Relaxed structures from a DFT study of the Al-terminated θ-CuAl2(110) / 4 atomic planes of rock-salt TiN(001) / Al-terminated θ-CuAl2(110) junction

They can include metastable forms and reference structures, such as a clean host or a free molecule. Learned potentials proposed many of the starting structures, and made any amorphous part.

The stack (Al108Cu64N48Ti48), relaxed in r2SCAN under constraints:
268
Lattice="8.3926 0 0 -4.0501 12.3561 0 0 0 45" pbc="T T F"
Al 3.543 1.291 6.5
Al -0.624 3.762 6.5
Al 3.602 6.233 6.5
Al -0.565 8.704 6.5
Al 3.66 11.176 6.5
Cu 7.74 1.291 7.248
Cu 3.573 3.762 7.248
Cu -0.594 6.233 7.248
Cu 3.631 8.704 7.248
Cu -0.536 11.176 7.248
Cu 1.431 0.055 7.256
Cu 5.656 2.526 7.256
Cu 1.489 4.998 7.256
Cu 5.715 7.469 7.256
Cu 1.548 9.94 7.256
Al 5.627 0.055 8.004
Al 1.46 2.526 8.004
Al 5.685 4.998 8.004
Al 1.518 7.469 8.004
Al -2.649 9.94 8.004
Al 8.382 0.001 9.357
Al 2.872 0.11 9.357
Al 4.215 2.472 9.357
Al 7.097 2.581 9.357
Al 0.048 4.943 9.357
Al 2.93 5.052 9.357
Al 4.273 7.414 9.357
Al -1.237 7.523 9.357
Al 0.106 9.885 9.357
Al 2.989 9.994 9.357
Al 5.627 0.055 10.711
Al 1.46 2.526 10.711
Al 5.685 4.998 10.711
Al 1.518 7.469 10.711
Al -2.649 9.94 10.711
Cu 5.728 7.502 11.419
Cu -0.553 11.185 11.426
Cu 1.448 0.104 11.494
Cu 7.745 1.305 11.494
Cu 5.644 2.487 11.458
Cu 3.571 3.712 11.477
Cu 1.492 4.986 11.499
Cu -0.584 6.267 11.464
Cu 3.628 8.683 11.492
Cu 1.539 9.902 11.467
Al 3.659 11.174 11.937
Al -0.651 3.777 12.018
Al 3.627 6.204 12.005
Al -0.58 8.711 12.184
Al 3.57 1.28 12.322
Al 5.02 3.962 13.511
Al 0.85 11.253 13.451
Al 2.226 3.764 13.603
Al -1.99 6.234 13.563
Al 0.789 6.169 13.587
Al 5.153 8.834 13.597
Al -1.862 11.157 13.604
Al 0.853 1.264 13.695
Al 6.241 1.299 13.695
Al 2.175 8.833 13.673
Al 3.893 11.217 14.469
Al -0.571 3.497 14.597
Al 3.678 6.69 14.558
Al -0.531 9.01 14.854
Al 3.59 1.058 15.037
Cu 3.568 4.533 15.593
Cu 5.592 2.912 15.69
Cu -0.585 5.672 15.653
Cu 1.461 7.337 15.68
Cu 5.815 7.441 15.729
Cu 1.704 11.43 15.718
Cu 7.723 1.138 15.785
Cu 1.545 2.624 15.799
Cu 3.63 9.066 15.803
Cu -2.538 12.18 15.903
Al 5.686 5.16 16.84
Al 1.492 5.037 16.851
Al -2.534 9.578 16.851
Al -0.461 11.339 16.888
Cu -0.614 3.367 16.997
Cu 3.608 6.834 16.958
Al 1.47 9.347 16.987
Al 5.619 1.028 17.098
Al 3.572 2.798 17.118
Al -0.553 7.505 17.08
Al 3.755 11.351 17.059
N 1.528 5.161 18.885
N 5.727 5.172 18.873
N -2.618 9.318 18.91
N 1.599 9.301 18.948
N 5.712 1.065 19.023
N -0.586 3.125 19.007
N 3.615 3.103 19.015
Ti -0.565 5.184 19.038
N -0.542 7.247 18.974
N 3.652 7.22 18.959
Ti 5.699 7.239 19.024
Ti 3.713 9.262 19.026
N -0.482 11.38 18.95
N 3.704 11.369 18.979
Ti 3.519 1.028 19.144
N 1.489 1.068 19.083
Ti 7.86 1.096 19.081
Ti 1.47 3.075 19.084
Ti 5.753 3.126 19.096
Ti 3.625 5.157 19.054
Ti 1.609 7.225 19.062
Ti -0.54 9.349 19.081
Ti -2.569 11.42 19.068
Ti 1.601 11.363 19.108
Ti 5.696 1.061 21.137
N 1.512 3.121 21.146
Ti 3.614 3.118 21.138
N 5.711 3.125 21.15
N -0.563 5.182 21.125
Ti 1.531 5.176 21.092
N 3.635 5.177 21.126
Ti 5.735 5.187 21.09
Ti -0.552 7.246 21.092
N 1.56 7.236 21.092
Ti 3.67 7.237 21.121
N 5.755 7.24 21.113
Ti -2.616 9.301 21.106
N -0.514 9.299 21.142
Ti 1.592 9.301 21.101
N 3.685 9.299 21.12
Ti -0.491 11.357 21.14
Ti 3.715 11.356 21.115
Ti 1.48 1.058 21.212
N 3.59 1.064 21.184
N 7.785 1.063 21.165
Ti -0.588 3.125 21.165
N -2.588 11.358 21.161
N 1.615 11.358 21.156
N 1.538 5.183 23.247
N -0.538 7.236 23.246
Ti 1.56 7.235 23.178
N 3.662 7.238 23.245
N -2.61 9.296 23.248
N 1.587 9.299 23.236
N 1.489 1.067 23.326
Ti 3.585 1.07 23.327
N 5.686 1.064 23.287
Ti 7.787 1.063 23.332
N -0.585 3.123 23.312
Ti 1.509 3.13 23.258
N 3.612 3.124 23.306
Ti 5.714 3.121 23.257
Ti -0.574 5.179 23.305
Ti 3.65 5.177 23.302
N 5.734 5.177 23.274
Ti 5.761 7.232 23.285
Ti -0.529 9.297 23.278
Ti 3.702 9.302 23.279
Ti -2.591 11.361 23.335
N -0.488 11.361 23.284
Ti 1.617 11.364 23.282
N 3.712 11.361 23.28
Ti 1.542 5.214 25.306
Ti -0.473 7.221 25.318
N 1.563 7.248 25.319
Ti 3.603 7.216 25.306
Ti -2.607 9.291 25.313
Ti 1.584 9.284 25.272
Ti -0.456 11.368 25.346
Ti 5.678 1.043 25.351
Ti 1.493 1.119 25.39
Ti -0.585 3.131 25.401
N 1.512 3.143 25.384
Ti 3.61 3.135 25.383
N 5.71 3.112 25.391
Ti 5.731 5.137 25.379
N -0.52 9.291 25.409
N 3.695 9.288 25.409
Ti 3.676 11.364 25.354
N 3.577 1.072 25.502
N 7.79 1.067 25.529
N -0.562 5.186 25.501
N 3.641 5.183 25.48
N 5.76 7.232 25.45
N 1.611 11.343 25.462
N -2.585 11.355 25.486
Cu 1.532 3.521 27.342
Al 3.562 9.221 27.317
Al -0.377 9.26 27.317
Cu 5.684 2.767 27.357
Al 5.79 7.134 27.376
Cu 1.609 7.327 27.411
Al -2.601 11.499 27.398
Al 3.724 1.038 27.532
Al -0.388 5.281 27.522
Al 3.429 5.27 27.502
Al 1.597 11.36 27.516
Al 7.664 1.015 27.561
Cu 1.522 1.462 28.626
Cu 5.687 4.872 28.591
Cu -2.603 9.308 28.592
Cu -0.591 3.156 28.687
Cu 3.606 3.158 28.725
Cu -0.492 7.446 28.746
Cu 3.693 11.096 28.694
Cu -0.528 11.152 28.69
Cu 3.73 7.389 28.759
Al 1.597 9.065 29.313
Al 5.727 1.997 29.633
Al 1.488 4.319 29.624
Al 5.821 6.92 30.008
Al -2.61 11.75 29.995
Al -1.036 9.336 30.666
Al 4.227 9.32 30.666
Al 0.084 1.913 30.806
Al 2.878 1.929 30.792
Al -1.271 4.389 30.8
Al 4.331 4.424 30.771
Al 0.371 11.994 30.769
Al 2.794 6.707 30.854
Al 3.087 11.987 30.917
Al 0.09 6.672 30.983
Al 1.576 9.316 32.033
Al 5.72 1.909 32.288
Al 1.491 4.395 32.285
Al 5.76 6.844 32.526
Al -2.612 11.812 32.517
Cu 3.583 0.7 32.906
Cu 1.496 1.953 32.949
Cu 5.707 4.348 32.947
Cu 3.625 5.592 32.927
Cu -0.516 8.167 32.948
Cu -2.621 9.33 32.87
Cu 3.663 10.492 32.925
Cu 1.601 11.755 32.92
Cu -0.593 3.153 32.994
Cu 1.549 6.891 32.975
Al 7.768 0.679 33.7
Al 3.601 3.15 33.7
Al -0.566 5.621 33.7
Al 3.659 8.092 33.7
Al -0.508 10.564 33.7
Al 2.131 0.624 35.053
Al 5.013 0.733 35.053
Al 6.356 3.096 35.053
Al 0.846 3.204 35.053
Al 2.189 5.567 35.053
Al 5.071 5.676 35.053
Al -1.978 8.038 35.053
Al 0.904 8.147 35.053
Al 2.248 10.509 35.053
Al -3.263 10.618 35.053
Al 7.768 0.679 36.407
Al 3.601 3.15 36.407
Al -0.566 5.621 36.407
Al 3.659 8.092 36.407
Al -0.508 10.564 36.407
Cu 3.572 0.679 37.155
Cu 1.488 1.914 37.162
Cu -0.595 3.15 37.155
Cu 5.714 4.386 37.162
Cu 3.63 5.621 37.155
Cu 1.547 6.857 37.162
Cu -0.537 8.092 37.155
Cu -2.62 9.328 37.162
Cu 3.689 10.564 37.155
Cu 1.605 11.799 37.162
Al 5.685 1.914 37.91
Al 1.517 4.386 37.91
Al 5.743 6.857 37.91
Al 1.576 9.328 37.91
Al -2.591 11.799 37.91

One of the parted halves (Al52Cu31N48Ti48), relaxed in r2SCAN with the first 35 atoms held:
179
Lattice="8.3926 0 0 -4.0501 12.3561 0 0 0 45" pbc="T T F"
Al 0.636 1.194 6.5
Al 4.862 3.665 6.5
Al 0.695 6.136 6.5
Al 4.92 8.607 6.5
Al 0.753 11.079 6.5
Cu 4.832 1.194 7.248
Cu 0.665 3.665 7.248
Cu 4.891 6.136 7.248
Cu 0.724 8.607 7.248
Cu -3.443 11.079 7.248
Cu 2.749 2.429 7.256
Cu -1.418 4.9 7.256
Cu 2.807 7.372 7.256
Cu -1.36 9.843 7.256
Cu 2.866 12.314 7.256
Al 6.945 2.429 8.004
Al 2.778 4.9 8.004
Al -1.389 7.372 8.004
Al 2.837 9.843 8.004
Al -1.331 12.314 8.004
Al 8.357 0.013 9.357
Al 1.308 2.375 9.357
Al 4.19 2.484 9.357
Al 5.533 4.846 9.357
Al 0.023 4.955 9.357
Al 1.366 7.317 9.357
Al 4.249 7.426 9.357
Al -2.801 9.788 9.357
Al 0.082 9.897 9.357
Al 1.425 12.26 9.357
Al 6.945 2.429 10.711
Al 2.778 4.9 10.711
Al -1.389 7.372 10.711
Al 2.837 9.843 10.711
Al -1.331 12.314 10.711
Cu 0.672 3.698 11.439
Cu -1.44 4.881 11.419
Cu 4.83 1.167 11.488
Cu 2.781 2.454 11.49
Cu 4.877 6.073 11.483
Cu 2.796 7.36 11.472
Cu 0.732 8.651 11.479
Cu -1.32 9.901 11.472
Cu -3.439 11.074 11.511
Cu 2.839 12.26 11.459
Al 0.621 1.209 11.841
Al 4.938 8.589 11.839
Al 0.661 6.152 12.032
Al 4.904 3.621 12.308
Al 0.758 11.1 12.406
Al -0.789 3.622 13.546
Al 2.085 3.702 13.549
Al 6.253 1.287 13.573
Al 3.525 6.184 13.601
Al 6.338 6.199 13.568
Al -0.667 8.524 13.586
Al 2.086 8.558 13.614
Al -1.884 11.108 13.641
Al 3.415 11.085 13.638
Al 3.545 1.323 13.668
Al 0.638 1.177 14.339
Al 4.963 8.666 14.356
Al 0.672 6.138 14.63
Al 4.884 3.758 15.095
Al 0.76 10.982 15.18
Cu 0.672 3.363 15.612
Cu -1.404 4.942 15.638
Cu 2.785 4.949 15.614
Cu 6.942 0.149 15.731
Cu 2.719 0.151 15.727
Cu 4.906 6.438 15.74
Cu -1.389 9.688 15.736
Cu 2.886 9.686 15.726
Cu -3.431 11.126 15.651
Cu 0.732 8.445 15.804
Al 4.841 1.014 16.542
Al 2.782 2.718 16.592
Al 6.941 2.709 16.588
Al -1.295 7.215 16.612
Al 2.731 7.219 16.612
Al 0.644 0.947 16.838
Cu 0.709 5.439 16.864
Al 4.935 8.976 16.862
N 4.836 0.874 18.636
N 6.962 2.945 18.595
N 2.754 2.952 18.609
Ti 6.879 0.823 18.744
N 0.64 0.893 18.728
Ti 0.667 3.019 18.73
Ti 4.856 2.994 18.728
Ti -1.45 5.027 18.673
Ti 2.825 5.031 18.689
N 4.884 5.002 18.745
N -1.38 7.104 18.653
N 2.809 7.103 18.664
Ti 2.789 0.829 18.751
N 0.687 5.047 18.778
Ti 4.903 7.003 18.761
Ti 0.72 7.151 18.807
N 4.933 9.122 18.751
Ti -1.281 9.191 18.758
N 0.738 9.163 18.796
Ti 2.761 9.187 18.766
Ti -3.433 11.174 18.773
N -1.335 11.188 18.779
Ti 0.76 11.164 18.801
N 2.859 11.182 18.782
Ti 0.638 0.9 20.821
N 2.738 0.902 20.829
Ti 4.837 0.902 20.827
N 6.933 0.902 20.827
N 0.664 2.961 20.809
Ti 2.75 2.964 20.779
N 4.859 2.951 20.798
Ti 6.969 2.963 20.781
N -1.412 5.018 20.793
N 2.787 5.019 20.796
Ti -1.392 7.072 20.826
N 0.713 7.085 20.848
Ti 2.818 7.073 20.825
N 4.908 7.072 20.834
N -1.362 9.134 20.846
N 2.837 9.134 20.848
Ti 4.936 9.133 20.84
N -3.434 11.194 20.844
N 0.761 11.201 20.842
Ti 0.685 5.023 20.865
Ti 4.887 5.01 20.884
Ti 0.736 9.145 20.928
Ti -1.354 11.196 20.904
Ti 2.877 11.195 20.904
Ti 0.663 2.957 22.948
Ti 4.859 2.956 22.943
N 0.639 0.901 22.977
Ti 2.74 0.907 22.97
N 4.835 0.902 22.974
Ti 6.932 0.905 22.97
N 2.762 2.958 22.961
N 6.959 2.958 22.959
Ti -1.409 5.015 22.964
N 0.688 5.016 22.971
Ti 2.785 5.014 22.966
N 4.884 5.017 22.981
N -1.387 7.075 22.985
Ti 0.712 7.071 22.965
N 2.811 7.075 22.99
Ti 4.909 7.078 22.961
Ti -1.366 9.133 22.995
N 0.737 9.135 23.026
Ti 2.841 9.133 22.994
N 4.934 9.135 22.997
Ti -3.435 11.197 22.971
N -1.338 11.198 23.014
Ti 0.763 11.201 22.972
N 2.861 11.198 23.013
Ti 0.64 0.909 24.993
Ti 4.836 0.908 24.989
Ti 2.758 2.956 24.983
Ti 6.961 2.957 24.98
Ti 0.689 5.014 24.979
Ti 4.883 5.013 24.98
Ti -1.388 7.074 24.998
Ti 2.814 7.074 25.001
Ti 0.738 9.131 25.013
Ti 4.932 9.131 25.01
Ti -1.341 11.199 25.007
Ti 2.864 11.2 25.007
N 0.664 2.959 25.15
N 4.86 2.957 25.142
N 2.739 0.906 25.165
N 6.934 0.906 25.165
N -1.412 5.014 25.162
N 2.787 5.014 25.163
N 0.712 7.073 25.165
N 4.909 7.073 25.163
N -1.362 9.133 25.186
N 2.836 9.133 25.188
N -3.434 11.2 25.177
N 0.761 11.201 25.174

One of the parted halves (Al50Cu30), relaxed in r2SCAN with the first 35 atoms held:
80
Lattice="8.3926 0 0 -4.0501 12.3561 0 0 0 45" pbc="T T F"
Al 0.664 1.883 33.122
Al 4.889 4.354 33.122
Al 0.722 6.825 33.122
Al 4.948 9.296 33.122
Al 0.781 11.767 33.122
Al 3.419 1.828 34.476
Al 6.301 1.937 34.476
Al -0.748 4.299 34.476
Al 2.134 4.408 34.476
Al 3.477 6.771 34.476
Al -2.033 6.879 34.476
Al -0.69 9.242 34.476
Al 2.192 9.351 34.476
Al 3.536 11.713 34.476
Al -1.975 11.822 34.476
Al 0.664 1.883 35.829
Al 4.889 4.354 35.829
Al 0.722 6.825 35.829
Al 4.948 9.296 35.829
Al 0.781 11.767 35.829
Cu 6.943 0.647 36.585
Cu 4.86 1.883 36.577
Cu 2.776 3.118 36.585
Cu 0.693 4.354 36.577
Cu -1.391 5.589 36.585
Cu 4.918 6.825 36.577
Cu 2.835 8.061 36.585
Cu 0.751 9.296 36.577
Cu -1.332 10.532 36.585
Cu -3.416 11.767 36.577
Al 2.747 0.647 37.333
Al 6.973 3.118 37.333
Al 2.806 5.589 37.333
Al -1.361 8.061 37.333
Al 2.864 10.532 37.333
Al 0.664 1.883 27.777
Al 4.89 4.353 27.778
Al 0.723 6.826 27.777
Al 4.949 9.297 27.777
Al 0.782 11.768 27.779
Cu 6.944 0.648 28.234
Cu 4.86 1.883 28.225
Cu 2.777 3.118 28.235
Cu 0.693 4.354 28.223
Cu -1.39 5.589 28.233
Cu 4.919 6.825 28.223
Cu 2.836 8.061 28.233
Cu 0.753 9.297 28.223
Cu -1.331 10.533 28.233
Cu -3.415 11.768 28.224
Al 2.747 0.648 28.879
Al 6.974 3.119 28.88
Al 2.807 5.589 28.879
Al -1.361 8.061 28.88
Al 2.866 10.532 28.88
Al 5.512 0.61 30.319
Al -0.019 0.682 30.319
Al 1.346 3.084 30.319
Al 4.207 3.154 30.319
Al 0.041 5.627 30.318
Al 5.573 5.555 30.318
Al 1.405 8.025 30.318
Al 4.266 8.096 30.318
Al -2.762 10.496 30.318
Al 0.099 10.567 30.318
Al 2.746 0.648 31.628
Al 6.973 3.118 31.627
Al 2.806 5.589 31.628
Al -1.362 8.061 31.628
Al 2.864 10.531 31.628
Cu 6.943 0.647 32.395
Cu 4.86 1.882 32.396
Cu 2.776 3.118 32.395
Cu 0.693 4.354 32.396
Cu -1.39 5.589 32.394
Cu 4.918 6.825 32.396
Cu 2.835 8.06 32.394
Cu 0.751 9.296 32.396
Cu -1.332 10.533 32.394
Cu -3.416 11.768 32.396
